Relaxed structures from a DFT study of the fcc Ir(111) / 7 atomic planes of bcc W(110) / fcc Ir(111) junction

They can include metastable forms and reference structures, such as a clean host or a free molecule. Learned potentials proposed many of the starting structures, and made any amorphous part.

The stack (Ir148W98), relaxed in r2SCAN under constraints:
246
Lattice="8.1821 0 0 1.4145 11.8735 0 0 0 49" pbc="T T F"
Ir 2.726 1.594 6.5
Ir 5.453 1.594 6.5
Ir 8.181 1.594 6.5
Ir 1.372 3.968 6.5
Ir 4.1 3.968 6.5
Ir 6.827 3.968 6.5
Ir 2.746 6.343 6.5
Ir 5.473 6.343 6.5
Ir 8.201 6.343 6.5
Ir 1.393 8.718 6.5
Ir 4.12 8.718 6.5
Ir 6.847 8.718 6.5
Ir 2.766 11.092 6.5
Ir 5.494 11.092 6.5
Ir 8.221 11.092 6.5
Ir 1.36 0.8 8.713
Ir 4.088 0.8 8.713
Ir 6.815 0.8 8.713
Ir 2.734 3.175 8.713
Ir 5.462 3.175 8.713
Ir 8.189 3.175 8.713
Ir 1.381 5.549 8.713
Ir 4.108 5.549 8.713
Ir 6.835 5.549 8.713
Ir 2.755 7.924 8.713
Ir 5.482 7.924 8.713
Ir 8.209 7.924 8.713
Ir 1.401 10.299 8.713
Ir 4.128 10.299 8.713
Ir 6.856 10.299 8.713
Ir 2.718 -0.001 10.89
Ir 5.451 0.008 10.907
Ir 8.174 0.007 10.881
Ir 1.376 2.382 10.913
Ir 4.105 2.377 10.945
Ir 6.817 2.387 10.904
Ir 5.472 4.741 10.912
Ir 2.755 4.761 10.933
Ir 8.207 4.755 10.902
Ir 1.379 7.121 10.886
Ir 4.121 7.133 10.908
Ir 6.839 7.112 10.897
Ir 2.757 9.5 10.88
Ir 5.504 9.496 10.879
Ir 8.221 9.488 10.881
Ir 4.129 8.778 13.049
Ir 8.232 11.058 13.031
Ir 8.204 1.578 13.081
Ir 1.404 3.98 13.137
Ir 6.887 3.958 13.11
Ir 5.434 6.326 13.123
Ir 2.756 6.418 13.105
Ir 8.217 6.355 13.131
Ir 1.387 8.739 13.093
Ir 6.862 8.723 13.079
Ir 2.75 11.088 13.094
Ir 5.487 11.104 13.075
Ir 2.741 1.553 13.157
Ir 5.498 1.602 13.217
Ir 4.067 3.95 13.238
Ir 4.088 0.623 15.331
Ir 1.133 0.696 15.348
Ir 5.588 4.655 15.315
Ir 6.631 7.24 15.322
Ir 6.043 9.837 15.322
Ir 7.163 2.519 15.396
Ir 2.523 2.898 15.418
Ir 8.302 4.918 15.422
Ir 1.193 7.435 15.383
Ir 1.951 9.994 15.443
Ir 3.13 5.48 15.518
Ir 4.025 8.044 15.49
Ir 8.039 11.782 15.47
W 0.777 2.515 17.435
W 8.621 9.258 17.437
W 3.577 10.13 17.409
W 2.921 0.882 17.546
W 5.937 1.659 17.481
W 3.908 3.44 17.477
W 4.801 5.98 17.491
W 6.516 11.017 17.535
W 9.56 11.778 17.545
W 6.857 4.189 17.558
W 1.698 5.027 17.555
W 7.8 6.718 17.557
W 2.596 7.577 17.581
W 5.662 8.467 17.555
W 1.986 9.722 19.722
W 1.449 0.406 19.772
W 4.466 1.263 19.779
W 7.491 2.083 19.763
W 2.341 2.957 19.762
W 5.36 3.799 19.788
W 8.389 4.621 19.804
W 3.244 5.492 19.787
W 6.263 6.338 19.803
W 1.096 7.181 19.796
W 4.13 8.046 19.789
W 7.156 8.887 19.791
W 4.996 10.587 19.783
W 8.019 11.426 19.786
W 2.961 0.834 22.037
W 5.986 1.676 22.039
W 0.829 2.518 22.041
W 3.852 3.373 22.045
W 6.877 4.215 22.044
W 1.718 5.068 22.046
W 4.741 5.92 22.045
W 7.765 6.765 22.047
W 2.605 7.621 22.044
W 5.63 8.467 22.045
W 8.652 9.311 22.039
W 3.493 10.162 22.036
W 6.513 11.013 22.037
W 9.54 11.846 22.034
W 1.451 0.404 24.305
W 4.475 1.25 24.305
W 7.498 2.098 24.3
W 2.338 2.948 24.301
W 5.362 3.796 24.305
W 8.387 4.645 24.303
W 3.229 5.495 24.304
W 6.253 6.343 24.304
W 1.096 7.192 24.305
W 4.118 8.039 24.305
W 7.142 8.89 24.303
W 1.982 9.736 24.307
W 5.003 10.583 24.302
W 8.027 11.43 24.303
W 2.959 0.825 26.567
W 5.982 1.674 26.565
W 0.822 2.527 26.568
W 3.847 3.371 26.562
W 6.871 4.219 26.558
W 1.717 5.07 26.564
W 4.741 5.917 26.564
W 7.769 6.77 26.558
W 2.61 7.613 26.569
W 5.632 8.46 26.568
W 8.659 9.316 26.567
W 3.496 10.154 26.571
W 6.516 11.003 26.574
W 9.536 11.859 26.573
W 1.442 0.4 28.828
W 4.442 1.248 28.818
W 7.466 2.117 28.83
W 2.313 2.942 28.817
W 5.341 3.793 28.816
W 8.376 4.67 28.813
W 3.23 5.482 28.823
W 6.268 6.335 28.813
W 1.121 7.202 28.821
W 4.142 8.024 28.834
W 7.176 8.881 28.822
W 2.009 9.738 28.833
W 5.001 10.571 28.831
W 8.027 11.436 28.836
W 0.764 2.598 31.048
W 6.506 10.97 31.04
W 8.127 0.091 31.108
W 2.861 0.792 31.128
W 5.843 1.661 31.088
W 3.781 3.361 31.09
W 6.83 4.246 31.081
W 1.682 5.051 31.092
W 4.775 5.894 31.083
W 7.851 6.817 31.084
W 2.641 7.523 31.125
W 5.731 8.419 31.062
W 8.8 9.403 31.106
W 3.534 10.061 31.156
Ir 3.894 1.7 33.342
Ir 5.219 4.035 33.259
Ir 8.042 4.037 33.333
Ir 6.486 6.386 33.254
Ir 1.126 6.47 33.318
Ir 7.793 8.749 33.335
Ir 1.172 1.602 33.368
Ir 6.68 1.65 33.429
Ir 2.526 4.01 33.378
Ir 3.8 6.443 33.408
Ir 2.436 8.863 33.368
Ir 5.12 8.867 33.452
Ir 9.256 11.102 33.463
Ir 3.895 11.229 33.45
Ir 6.597 11.223 33.507
Ir 2.487 2.461 35.629
Ir 5.234 2.481 35.619
Ir 7.96 2.499 35.638
Ir 3.832 4.843 35.605
Ir 6.575 4.849 35.589
Ir 1.109 4.872 35.63
Ir 5.185 7.223 35.605
Ir 7.917 7.211 35.615
Ir 6.554 9.589 35.646
Ir 1.088 0.071 35.653
Ir 3.832 0.109 35.688
Ir 6.563 0.108 35.669
Ir 2.451 7.234 35.655
Ir 3.819 9.6 35.686
Ir 9.277 9.56 35.663
Ir 1.12 3.275 37.846
Ir 3.839 3.267 37.841
Ir 6.569 3.276 37.841
Ir 2.482 5.643 37.845
Ir 5.202 5.637 37.83
Ir 7.922 5.64 37.84
Ir 6.558 8.007 37.845
Ir 2.452 0.894 37.86
Ir 5.188 0.905 37.863
Ir 7.916 0.901 37.858
Ir 1.096 8.004 37.861
Ir 3.841 8.011 37.857
Ir 2.47 10.388 37.868
Ir 5.211 10.392 37.866
Ir 7.933 10.388 37.86
Ir 1.088 1.685 40.041
Ir 3.815 1.685 40.041
Ir 6.543 1.685 40.041
Ir 2.462 4.06 40.041
Ir 5.189 4.06 40.041
Ir 7.916 4.06 40.041
Ir 1.108 6.434 40.041
Ir 3.836 6.434 40.041
Ir 6.563 6.434 40.041
Ir 2.482 8.809 40.041
Ir 5.209 8.809 40.041
Ir 7.937 8.809 40.041
Ir 3.856 11.184 40.041
Ir 6.583 11.184 40.041
Ir 9.311 11.184 40.041
Ir 1.079 0.104 42.254
Ir 3.807 0.104 42.254
Ir 6.534 0.104 42.254
Ir 2.453 2.479 42.254
Ir 5.181 2.479 42.254
Ir 7.908 2.479 42.254
Ir 1.1 4.853 42.254
Ir 3.827 4.853 42.254
Ir 6.554 4.853 42.254
Ir 2.474 7.228 42.254
Ir 5.201 7.228 42.254
Ir 7.928 7.228 42.254
Ir 3.847 9.603 42.254
Ir 6.575 9.603 42.254
Ir 9.302 9.603 42.254

One of the parted halves (Ir75W98), relaxed in r2SCAN with the first 30 atoms held:
173
Lattice="8.1821 0 0 1.4145 11.8735 0 0 0 49" pbc="T T F"
Ir 2.726 1.594 6.5
Ir 5.453 1.594 6.5
Ir 8.181 1.594 6.5
Ir 1.372 3.968 6.5
Ir 4.1 3.968 6.5
Ir 6.827 3.968 6.5
Ir 2.746 6.343 6.5
Ir 5.473 6.343 6.5
Ir 8.201 6.343 6.5
Ir 1.393 8.718 6.5
Ir 4.12 8.718 6.5
Ir 6.847 8.718 6.5
Ir 2.766 11.092 6.5
Ir 5.494 11.092 6.5
Ir 8.221 11.092 6.5
Ir 1.36 0.8 8.713
Ir 4.088 0.8 8.713
Ir 6.815 0.8 8.713
Ir 2.734 3.175 8.713
Ir 5.462 3.175 8.713
Ir 8.189 3.175 8.713
Ir 1.381 5.549 8.713
Ir 4.108 5.549 8.713
Ir 6.835 5.549 8.713
Ir 2.755 7.924 8.713
Ir 5.482 7.924 8.713
Ir 8.209 7.924 8.713
Ir 1.401 10.299 8.713
Ir 4.128 10.299 8.713
Ir 6.856 10.299 8.713
Ir 2.719 0.003 10.897
Ir 5.439 0.001 10.91
Ir 1.348 2.379 10.887
Ir 4.088 2.384 10.888
Ir 6.811 2.381 10.896
Ir 2.743 4.759 10.894
Ir 5.478 4.769 10.892
Ir 8.207 4.766 10.897
Ir 1.413 7.141 10.906
Ir 4.133 7.133 10.912
Ir 6.861 7.141 10.912
Ir 2.774 9.509 10.908
Ir 5.498 9.504 10.924
Ir 8.216 9.506 10.914
Ir 9.571 11.87 10.895
Ir 2.696 1.589 13.069
Ir 5.434 1.591 13.114
Ir 8.155 1.552 13.093
Ir 1.377 3.936 13.103
Ir 4.117 3.97 13.067
Ir 6.855 3.979 13.088
Ir 2.78 6.33 13.121
Ir 5.527 6.346 13.129
Ir 8.256 6.367 13.116
Ir 1.403 8.738 13.124
Ir 4.127 8.713 13.141
Ir 2.745 11.099 13.099
Ir 5.478 11.096 13.146
Ir 8.211 11.079 13.146
Ir 6.871 8.715 13.163
Ir 4.003 0.868 15.308
Ir 8.13 3.09 15.292
Ir 2.756 3.213 15.307
Ir 5.471 3.239 15.255
Ir 6.97 5.536 15.325
Ir 4.105 10.312 15.342
Ir 6.666 0.744 15.423
Ir 1.313 0.842 15.393
Ir 1.468 5.473 15.364
Ir 4.183 5.567 15.408
Ir 2.828 7.88 15.363
Ir 8.342 7.903 15.428
Ir 1.425 10.324 15.443
Ir 5.503 7.908 15.482
Ir 6.775 10.256 15.488
W 2.428 1.987 17.597
W 3.173 4.593 17.617
W 2.938 11.322 17.628
W 4.603 0.325 17.695
W 7.69 1.311 17.657
W 5.396 2.86 17.712
W 8.438 3.868 17.66
W 6.13 5.422 17.661
W 1.054 6.38 17.712
W 4.08 7.161 17.655
W 7.112 8.016 17.67
W 1.97 8.843 17.663
W 5.067 9.685 17.669
W 8.137 10.597 17.67
W 6.058 0.789 19.932
W 0.896 1.65 19.923
W 3.886 2.482 19.923
W 6.911 3.346 19.917
W 1.744 4.188 19.925
W 4.739 5.031 19.932
W 7.762 5.901 19.922
W 2.608 6.732 19.933
W 5.634 7.576 19.934
W 8.669 8.455 19.939
W 3.522 9.27 19.928
W 6.562 10.117 19.939
W 1.415 10.987 19.932
W 4.437 11.81 19.921
W 4.515 0.371 22.183
W 7.54 1.227 22.185
W 2.379 2.067 22.182
W 5.399 2.914 22.177
W 8.419 3.772 22.178
W 3.256 4.612 22.183
W 6.277 5.46 22.186
W 1.118 6.314 22.182
W 4.143 7.158 22.188
W 7.167 8.006 22.193
W 2.012 8.856 22.188
W 5.037 9.702 22.189
W 8.065 10.555 22.194
W 2.907 11.398 22.185
W 6.023 0.801 24.446
W 0.863 1.649 24.444
W 3.886 2.494 24.445
W 6.909 3.343 24.445
W 1.749 4.192 24.445
W 4.772 5.037 24.444
W 7.794 5.887 24.447
W 2.635 6.735 24.448
W 5.658 7.583 24.448
W 8.683 8.432 24.449
W 3.524 9.279 24.449
W 6.548 10.128 24.449
W 1.391 10.978 24.448
W 4.413 11.823 24.447
W 4.51 0.376 26.709
W 7.533 1.224 26.708
W 2.374 2.072 26.707
W 5.397 2.921 26.708
W 8.42 3.767 26.707
W 3.261 4.616 26.709
W 6.284 5.465 26.708
W 1.125 6.312 26.709
W 4.148 7.159 26.709
W 7.172 8.009 26.71
W 2.013 8.857 26.71
W 5.036 9.704 26.709
W 8.06 10.553 26.71
W 2.901 11.402 26.708
W 6.021 0.801 28.977
W 0.862 1.649 28.977
W 3.886 2.496 28.977
W 6.908 3.345 28.976
W 1.75 4.193 28.976
W 4.773 5.04 28.977
W 7.796 5.888 28.977
W 2.637 6.737 28.977
W 5.66 7.585 28.978
W 8.684 8.433 28.977
W 3.524 9.282 28.977
W 6.548 10.13 28.977
W 1.389 10.978 28.977
W 4.413 11.826 28.977
W 4.51 0.376 31.164
W 7.532 1.225 31.163
W 2.374 2.073 31.163
W 5.396 2.921 31.164
W 8.421 3.769 31.164
W 3.262 4.617 31.162
W 6.284 5.465 31.164
W 1.126 6.313 31.164
W 4.149 7.161 31.164
W 7.172 8.009 31.164
W 2.013 8.858 31.164
W 5.036 9.705 31.164
W 8.06 10.553 31.164
W 2.9 11.403 31.164

One of the parted halves (Ir75), relaxed in r2SCAN with the first 30 atoms held:
75
Lattice="8.1821 0 0 1.4145 11.8735 0 0 0 49" pbc="T T F"
Ir 0.681 1.996 40.185
Ir 3.408 1.996 40.185
Ir 6.136 1.996 40.185
Ir 2.055 4.371 40.185
Ir 4.782 4.371 40.185
Ir 7.509 4.371 40.185
Ir 3.429 6.746 40.185
Ir 6.156 6.746 40.185
Ir 8.883 6.746 40.185
Ir 2.075 9.12 40.185
Ir 4.802 9.12 40.185
Ir 7.53 9.12 40.185
Ir 3.449 11.495 40.185
Ir 6.176 11.495 40.185
Ir 8.904 11.495 40.185
Ir 0.672 0.415 42.398
Ir 3.4 0.415 42.398
Ir 6.127 0.415 42.398
Ir 2.046 2.79 42.398
Ir 4.774 2.79 42.398
Ir 7.501 2.79 42.398
Ir 0.693 5.165 42.398
Ir 3.42 5.165 42.398
Ir 6.147 5.165 42.398
Ir 2.067 7.539 42.398
Ir 4.794 7.539 42.398
Ir 7.521 7.539 42.398
Ir 3.44 9.914 42.398
Ir 6.168 9.914 42.398
Ir 8.895 9.914 42.398
Ir 0.691 1.99 33.61
Ir 3.418 1.991 33.61
Ir 6.146 1.989 33.611
Ir 2.066 4.364 33.611
Ir 4.793 4.366 33.611
Ir 7.519 4.365 33.611
Ir 3.437 6.738 33.611
Ir 6.167 6.739 33.611
Ir 8.893 6.74 33.611
Ir 2.087 9.115 33.611
Ir 4.812 9.113 33.611
Ir 7.541 9.113 33.611
Ir 3.46 11.489 33.611
Ir 6.187 11.488 33.611
Ir 8.913 11.489 33.611
Ir 0.683 0.41 35.773
Ir 3.411 0.411 35.773
Ir 6.138 0.41 35.772
Ir 2.055 2.784 35.772
Ir 4.783 2.785 35.773
Ir 7.511 2.786 35.773
Ir 0.703 5.16 35.773
Ir 3.43 5.16 35.773
Ir 6.157 5.159 35.772
Ir 2.077 7.535 35.773
Ir 4.804 7.535 35.773
Ir 7.531 7.534 35.772
Ir 3.451 9.91 35.773
Ir 6.178 9.909 35.773
Ir 8.905 9.909 35.774
Ir 2.046 1.204 37.984
Ir 4.773 1.203 37.984
Ir 7.5 1.204 37.984
Ir 0.692 3.578 37.984
Ir 3.419 3.578 37.984
Ir 6.146 3.578 37.984
Ir 2.066 5.953 37.984
Ir 4.793 5.953 37.984
Ir 7.52 5.953 37.984
Ir 3.439 8.328 37.984
Ir 6.167 8.328 37.984
Ir 8.894 8.328 37.984
Ir 2.086 10.703 37.984
Ir 4.813 10.702 37.984
Ir 7.541 10.703 37.984
